Relaxed structures from a DFT study of interstitial F next to interstitial H in InGaZnO4 (P2/m)

They can include metastable forms and reference structures, such as a clean host or a free molecule. Learned potentials proposed many of the starting structures, and made any amorphous part.

A periodic cell (FGa24HIn24O96Zn24), relaxed in HSE06:
170
Lattice="-9.4983 3.2922 -8.6329 -2.0037 -9.8765 8.6329 -7.7547 6.5843 8.6329" pbc="T T T"
O -11.447 4.937 -5.451
O -8.608 3.279 -5.313
In -10.487 -0.001 -4.384
In -7.628 1.646 -4.285
In -10.498 3.304 -4.293
O -6.657 -0.016 -3.3
O -12.4 3.305 -3.291
O -9.515 -1.718 -3.221
O -9.557 1.655 -3.173
H -10.675 -0.153 -1.877
Ga -9.359 -1.9 -1.294
Zn -6.702 -0.001 -1.311
Zn -12.839 0.093 -1.287
Zn -12.424 3.311 -1.281
Zn -6.709 3.323 -1.317
Ga -9.489 5.084 -1.312
Zn -12.433 6.59 -1.326
Ga -3.809 1.641 -1.227
Ga -9.562 1.785 -1.214
Ga -15.295 8.2 -1.234
O -10.066 -0.223 -1.136
F -11.467 1.521 -1.143
O -10.434 -3.389 -1.04
O -4.709 -0.01 -1.045
O -10.337 3.528 -0.997
O -7.571 -1.747 -0.92
O -7.697 1.671 -0.927
O -13.765 1.757 -0.87
O -13.477 4.964 -0.94
O -9.524 -4.981 0.943
O -9.502 -1.686 0.92
O -3.796 -1.65 0.942
O -12.568 0.003 0.941
O -9.564 1.633 0.867
O -3.796 1.647 0.926
O -15.297 4.934 0.923
O -15.282 8.214 0.93
O -12.539 -3.289 1.013
O -6.792 -0.003 1.019
O -1.039 -0.008 1.046
O -12.549 3.302 1.009
O -6.805 3.315 1.045
O -12.533 6.59 1.041
O -6.76 -3.327 1.106
O -9.515 5.021 1.05
Ga -7.684 -4.961 1.248
Ga -7.666 -1.673 1.24
Ga -13.468 -1.647 1.23
Ga -1.958 -1.647 1.248
Ga -13.521 1.672 1.198
Ga -7.71 1.652 1.201
Zn -10.546 3.35 1.244
Ga -13.451 4.945 1.226
Zn -10.561 -6.61 1.337
Zn -10.542 -3.318 1.297
Zn -10.57 -0.031 1.277
Zn -4.811 -0.003 1.323
Zn -16.314 6.577 1.314
Zn -4.793 -3.295 1.358
O -7.695 -4.955 3.197
O -13.455 -1.639 3.161
O -7.69 -1.642 3.174
O -1.958 -1.641 3.209
O -13.42 1.635 3.155
O -7.706 1.651 3.15
O -13.448 4.945 3.176
O -7.669 4.939 3.223
O -13.457 8.228 3.21
O -10.6 -3.285 3.274
O -10.61 -0.002 3.256
O -4.842 -0.004 3.314
O -16.363 3.295 3.311
O -10.597 3.299 3.261
O -4.85 3.278 3.316
O -16.341 6.587 3.311
O -10.617 6.614 3.337
O -4.814 -3.288 3.359
In -15.368 1.629 4.236
In -6.757 -6.588 4.339
In -9.622 -4.932 4.282
In -12.5 -3.274 4.273
In -6.757 -3.297 4.282
In -15.379 -1.657 4.33
In -9.63 -1.639 4.273
In -3.864 -1.638 4.35
In -12.498 0.008 4.293
In -6.763 0.013 4.269
In -3.875 1.644 4.327
In -9.634 1.653 4.258
In -12.488 3.288 4.267
In -6.752 3.285 4.317
In -15.362 4.922 4.293
In -9.626 4.941 4.273
In -12.508 6.583 4.334
In -3.87 -4.942 4.374
O -8.664 -6.57 5.327
O -14.385 -3.292 5.313
O -8.659 -3.275 5.29
O -14.392 0.001 5.299
O -8.667 0.013 5.278
O -14.382 3.257 5.277
O -8.664 3.285 5.296
O -2.886 -6.591 5.352
O -11.529 -4.88 5.392
O -2.854 -3.313 5.401
O -11.549 -1.627 5.409
O -5.857 -1.638 5.405
O -17.278 1.616 5.44
O -11.537 1.649 5.412
O -5.819 1.631 5.441
O -11.55 4.927 5.427
O -5.813 -8.226 5.464
O -5.827 -4.922 5.46
Zn -2.936 -6.595 7.333
Zn -8.721 -3.252 7.279
Ga -6.002 -1.608 7.31
Zn -14.435 -0.016 7.286
Zn -8.757 0.037 7.262
Zn -14.364 3.205 7.251
Zn -8.701 3.299 7.275
Zn -8.701 6.571 7.317
Ga -5.869 -4.949 7.404
Ga -11.554 -1.593 7.364
Ga -17.281 1.562 7.376
Ga -5.82 1.641 7.391
Ga -11.544 1.656 7.358
Ga -11.552 4.938 7.37
O -6.742 -6.598 7.597
O -6.772 -3.286 7.601
O -12.455 -3.218 7.582
O -18.222 -0.041 7.59
O -12.464 0.032 7.563
O -6.815 0.037 7.606
O -12.434 3.287 7.581
O -6.736 3.282 7.599
O -3.966 -8.242 7.711
O -4.02 -4.972 7.682
O -9.688 -4.882 7.71
O -15.457 -1.644 7.698
O -9.723 -1.614 7.685
O -15.444 1.626 7.716
O -9.721 1.673 7.71
O -9.717 4.927 7.716
O -5.818 -4.939 9.55
O -11.548 -1.605 9.574
O -11.553 1.65 9.581
O -8.811 -3.259 9.702
O -5.879 -1.647 9.745
O -14.529 -0.018 9.693
O -8.83 0.015 9.712
O -8.801 3.293 9.721
Ga -3.954 -8.235 9.871
Ga -9.698 -4.906 9.91
Ga -15.448 -1.651 9.897
Ga -9.719 -1.629 9.911
Ga -9.722 1.655 9.895
Zn -6.832 -6.59 9.964
Zn -6.847 -3.301 9.979
Zn -12.561 -3.246 9.979
Zn -12.562 0.018 9.999
Zn -6.853 0.015 9.956
O -9.715 -1.652 11.856
O -9.718 1.652 11.851
O -6.872 -3.337 11.967
O -12.604 0.012 11.987
In -8.753 -0.023 12.945
In -8.754 -3.306 12.984
In -11.635 -1.645 12.986
O -10.663 -3.306 13.967
O -7.8 -4.969 14.094

A periodic cell (FGa24HIn24O96Zn24), relaxed in DD-r2SCAN (24.7% exact exchange):
170
Lattice="-9.4467 3.2725 -8.5453 -1.9887 -9.8174 8.5453 -7.7065 6.545 8.5453" pbc="T T T"
O -11.382 4.907 -5.393
O -8.561 3.257 -5.257
In -10.427 -0.002 -4.342
In -7.585 1.635 -4.238
In -10.438 3.285 -4.242
O -6.619 -0.016 -3.262
O -9.461 -1.706 -3.184
O -12.327 3.283 -3.248
O -9.508 1.639 -3.134
H -10.619 -0.155 -1.858
Ga -9.308 -1.89 -1.272
Zn -6.662 0 -1.289
Zn -12.754 0.092 -1.263
Zn -12.347 3.289 -1.258
Zn -6.669 3.3 -1.293
Ga -9.434 5.055 -1.284
Zn -12.359 6.549 -1.301
Ga -3.788 1.63 -1.209
Ga -9.512 1.769 -1.194
Ga -15.209 8.15 -1.214
O -10.02 -0.225 -1.116
F -11.4 1.514 -1.093
O -10.376 -3.37 -1.024
O -4.682 -0.009 -1.03
O -10.276 3.506 -0.987
O -7.529 -1.735 -0.909
O -13.683 1.748 -0.866
O -7.657 1.658 -0.919
O -13.4 4.933 -0.929
O -9.468 -4.953 0.936
O -9.443 -1.679 0.912
O -3.772 -1.638 0.934
O -12.497 0.002 0.932
O -9.505 1.622 0.865
O -3.771 1.636 0.922
O -15.205 4.904 0.918
O -15.192 8.165 0.923
O -12.466 -3.271 1.006
O -6.752 -0.003 1.01
O -1.033 -0.007 1.035
O -12.473 3.282 0.999
O -6.764 3.292 1.032
O -9.456 4.993 1.034
O -12.46 6.55 1.028
O -6.719 -3.308 1.092
Ga -7.638 -4.931 1.231
Ga -7.618 -1.664 1.224
Ga -13.388 -1.639 1.216
Ga -1.944 -1.635 1.234
Ga -7.663 1.641 1.188
Ga -13.439 1.663 1.181
Zn -10.484 3.33 1.226
Ga -13.37 4.915 1.21
Zn -10.503 -6.572 1.319
Zn -10.483 -3.301 1.279
Zn -4.765 -3.273 1.34
Zn -10.511 -0.034 1.252
Zn -4.784 -0.003 1.306
Zn -16.22 6.538 1.294
O -13.375 -1.629 3.131
O -7.643 -1.633 3.141
O -13.342 1.625 3.121
O -7.658 1.64 3.119
O -13.366 4.916 3.143
O -7.648 -4.926 3.163
O -10.536 -3.265 3.24
O -1.946 -1.63 3.177
O -10.548 -0.003 3.22
O -10.534 3.279 3.224
O -7.622 4.908 3.186
O -13.378 8.179 3.176
O -4.782 -3.269 3.325
O -4.811 -0.005 3.282
O -16.267 3.275 3.274
O -4.819 3.257 3.283
O -16.243 6.548 3.275
O -10.553 6.574 3.299
In -9.564 -4.903 4.242
In -12.425 -3.255 4.235
In -6.715 -3.278 4.242
In -9.571 -1.629 4.232
In -6.721 0.011 4.231
In -15.278 1.619 4.195
In -9.576 1.642 4.215
In -12.413 3.268 4.225
In -9.568 4.911 4.23
In -6.715 -6.549 4.296
In -3.844 -4.913 4.333
In -15.288 -1.647 4.289
In -3.841 -1.629 4.314
In -12.423 0.008 4.252
In -3.85 1.633 4.289
In -6.711 3.264 4.275
In -15.27 4.892 4.251
In -12.433 6.544 4.291
O -8.605 -3.256 5.244
O -8.616 0.012 5.231
O -14.297 3.237 5.229
O -8.612 3.266 5.247
O -2.866 -6.552 5.301
O -8.61 -6.531 5.278
O -11.458 -4.85 5.346
O -14.299 -3.272 5.267
O -14.307 0.003 5.252
O -5.776 -8.178 5.412
O -5.79 -4.894 5.409
O -2.828 -3.292 5.354
O -11.479 -1.616 5.362
O -5.823 -1.63 5.359
O -17.176 1.607 5.389
O -11.468 1.64 5.362
O -5.783 1.621 5.392
O -11.48 4.898 5.376
Zn -8.663 -3.233 7.216
Zn -14.347 -0.016 7.224
Zn -8.703 0.038 7.2
Zn -14.276 3.185 7.19
Zn -8.645 3.281 7.211
Zn -2.914 -6.556 7.267
Ga -5.831 -4.922 7.336
Ga -11.485 -1.583 7.3
Ga -5.966 -1.6 7.254
Ga -17.181 1.551 7.31
Ga -11.476 1.648 7.293
Ga -5.783 1.629 7.325
Ga -11.483 4.91 7.304
Zn -8.646 6.532 7.252
O -6.699 -6.561 7.525
O -6.727 -3.271 7.531
O -12.381 -3.198 7.513
O -18.114 -0.042 7.518
O -12.389 0.033 7.493
O -6.773 0.038 7.536
O -12.359 3.269 7.51
O -6.693 3.261 7.527
O -3.941 -8.193 7.633
O -9.626 -4.856 7.636
O -3.992 -4.944 7.604
O -15.367 -1.635 7.621
O -9.664 -1.606 7.612
O -15.355 1.617 7.64
O -9.663 1.665 7.635
O -9.659 4.898 7.639
O -5.778 -4.913 9.457
O -11.475 -1.594 9.477
O -11.481 1.642 9.483
O -8.754 -3.24 9.6
O -5.841 -1.638 9.636
O -14.441 -0.018 9.591
O -8.776 0.016 9.61
O -8.746 3.275 9.623
Ga -3.925 -8.186 9.771
Ga -9.634 -4.879 9.801
Ga -15.353 -1.642 9.791
Ga -9.656 -1.62 9.802
Zn -6.812 0.016 9.848
Ga -9.66 1.646 9.788
Zn -6.789 -6.553 9.859
Zn -6.803 -3.285 9.871
Zn -12.487 -3.226 9.869
Zn -12.488 0.02 9.889
O -9.653 -1.644 11.732
O -9.658 1.641 11.728
O -6.827 -3.318 11.843
O -12.526 0.013 11.862
In -8.697 -0.024 12.813
In -8.699 -3.287 12.852
In -11.561 -1.636 12.853
O -10.596 -3.287 13.829
O -7.75 -4.939 13.955

A periodic cell (FGa24HIn24O96Zn24), relaxed in r2SCAN:
170
Lattice="-9.5138 3.2959 -8.5977 -2.0024 -9.8877 8.5977 -7.7605 6.5918 8.5977" pbc="T T T"
O -11.462 4.944 -5.431
O -8.62 3.282 -5.298
In -10.499 -0.002 -4.363
In -7.637 1.647 -4.268
In -10.511 3.309 -4.27
O -6.666 -0.016 -3.275
O -12.414 3.312 -3.263
O -9.527 -1.72 -3.2
O -9.568 1.653 -3.155
H -10.711 -0.166 -1.851
Ga -9.372 -1.906 -1.274
Zn -6.708 0.001 -1.294
Zn -12.86 0.094 -1.272
Zn -12.433 3.321 -1.265
Zn -6.717 3.323 -1.299
Ga -9.501 5.092 -1.282
Zn -12.446 6.598 -1.308
F -11.485 1.527 -1.153
Ga -3.815 1.641 -1.211
Ga -9.578 1.782 -1.203
Ga -15.318 8.209 -1.218
O -10.092 -0.229 -1.111
O -10.454 -3.394 -1.024
O -4.72 -0.01 -1.031
O -10.353 3.531 -0.983
O -7.577 -1.746 -0.913
O -7.708 1.669 -0.923
O -13.776 1.767 -0.872
O -13.492 4.972 -0.932
O -9.536 -4.991 0.938
O -9.509 -1.695 0.918
O -3.802 -1.65 0.936
O -12.578 0.006 0.925
O -9.58 1.632 0.866
O -3.8 1.646 0.926
O -15.315 4.938 0.921
O -15.301 8.223 0.927
O -12.546 -3.293 1.003
O -6.795 -0.003 1.009
O -1.035 -0.008 1.037
O -12.555 3.305 0.999
O -6.809 3.315 1.034
O -9.524 5.033 1.035
O -12.541 6.597 1.029
O -6.759 -3.333 1.095
Ga -7.689 -4.966 1.237
Ga -7.668 -1.677 1.23
Ga -13.479 -1.649 1.217
Ga -1.957 -1.648 1.24
Ga -13.536 1.677 1.186
Ga -7.719 1.652 1.192
Zn -10.555 3.357 1.232
Ga -13.462 4.951 1.214
Zn -10.576 -6.62 1.324
Zn -10.555 -3.326 1.285
Zn -4.797 -3.297 1.347
Zn -10.584 -0.039 1.255
Zn -4.818 -0.004 1.313
Zn -16.335 6.584 1.3
O -13.468 -1.639 3.145
O -13.44 1.637 3.135
O -7.714 1.651 3.135
O -7.703 -4.961 3.181
O -7.695 -1.645 3.159
O -1.961 -1.642 3.196
O -10.623 -0.004 3.23
O -10.608 3.303 3.236
O -7.677 4.944 3.203
O -13.461 4.951 3.16
O -13.471 8.237 3.192
O -10.611 -3.29 3.254
O -4.816 -3.291 3.34
O -4.846 -0.007 3.296
O -16.38 3.297 3.287
O -4.854 3.281 3.294
O -16.356 6.593 3.288
O -10.627 6.621 3.314
In -15.386 1.631 4.226
In -9.644 1.654 4.24
In -6.762 -6.596 4.322
In -9.632 -4.938 4.27
In -12.512 -3.278 4.262
In -6.762 -3.3 4.272
In -15.395 -1.659 4.313
In -9.639 -1.641 4.255
In -3.869 -1.641 4.347
In -12.51 0.008 4.278
In -6.768 0.011 4.261
In -3.877 1.646 4.311
In -12.501 3.292 4.252
In -6.759 3.287 4.301
In -15.378 4.927 4.278
In -9.635 4.946 4.258
In -12.52 6.59 4.319
In -3.872 -4.949 4.358
O -8.671 -6.579 5.318
O -2.886 -6.6 5.342
O -14.4 -3.295 5.305
O -8.667 -3.279 5.282
O -14.407 0.001 5.291
O -8.678 0.013 5.269
O -14.397 3.26 5.269
O -8.673 3.288 5.286
O -5.816 -8.236 5.449
O -11.539 -4.886 5.384
O -5.831 -4.931 5.445
O -2.852 -3.321 5.391
O -11.558 -1.628 5.398
O -5.864 -1.641 5.401
O -17.295 1.618 5.426
O -5.823 1.633 5.428
O -11.549 1.652 5.397
O -11.56 4.932 5.413
Zn -8.766 0.038 7.245
Zn -14.377 3.207 7.238
Zn -2.934 -6.604 7.315
Zn -8.726 -3.256 7.262
Ga -11.567 -1.594 7.349
Ga -6.011 -1.611 7.314
Zn -14.448 -0.016 7.271
Ga -11.558 1.66 7.342
Zn -8.707 3.304 7.258
Zn -8.708 6.578 7.3
Ga -5.874 -4.958 7.384
Ga -17.302 1.562 7.361
Ga -5.825 1.643 7.372
Ga -11.565 4.944 7.354
O -12.481 0.034 7.544
O -6.752 -6.609 7.579
O -6.781 -3.296 7.584
O -12.474 -3.22 7.563
O -18.247 -0.043 7.57
O -6.827 0.041 7.587
O -12.451 3.292 7.561
O -6.746 3.285 7.579
O -3.965 -8.252 7.683
O -4.018 -4.981 7.654
O -9.689 -4.891 7.685
O -15.472 -1.645 7.673
O -9.729 -1.617 7.664
O -15.458 1.629 7.689
O -9.728 1.677 7.684
O -9.723 4.932 7.689
O -5.82 -4.948 9.514
O -11.559 -1.604 9.533
O -11.565 1.653 9.539
O -14.536 -0.018 9.645
O -8.81 -3.263 9.656
O -5.889 -1.649 9.679
O -8.833 0.016 9.666
O -8.802 3.298 9.677
Ga -3.95 -8.244 9.826
Ga -15.459 -1.653 9.846
Ga -9.727 1.658 9.846
Zn -6.837 -6.6 9.914
Ga -9.7 -4.912 9.859
Zn -6.851 -3.309 9.929
Zn -12.574 -3.246 9.929
Ga -9.723 -1.631 9.859
Zn -12.574 0.02 9.947
Zn -6.86 0.018 9.906
O -9.722 -1.656 11.802
O -9.725 1.652 11.798
O -6.874 -3.34 11.909
O -12.613 0.012 11.928
In -8.759 -3.31 12.932
In -11.642 -1.648 12.934
In -8.757 -0.024 12.892
O -10.67 -3.311 13.922
O -7.803 -4.975 14.044
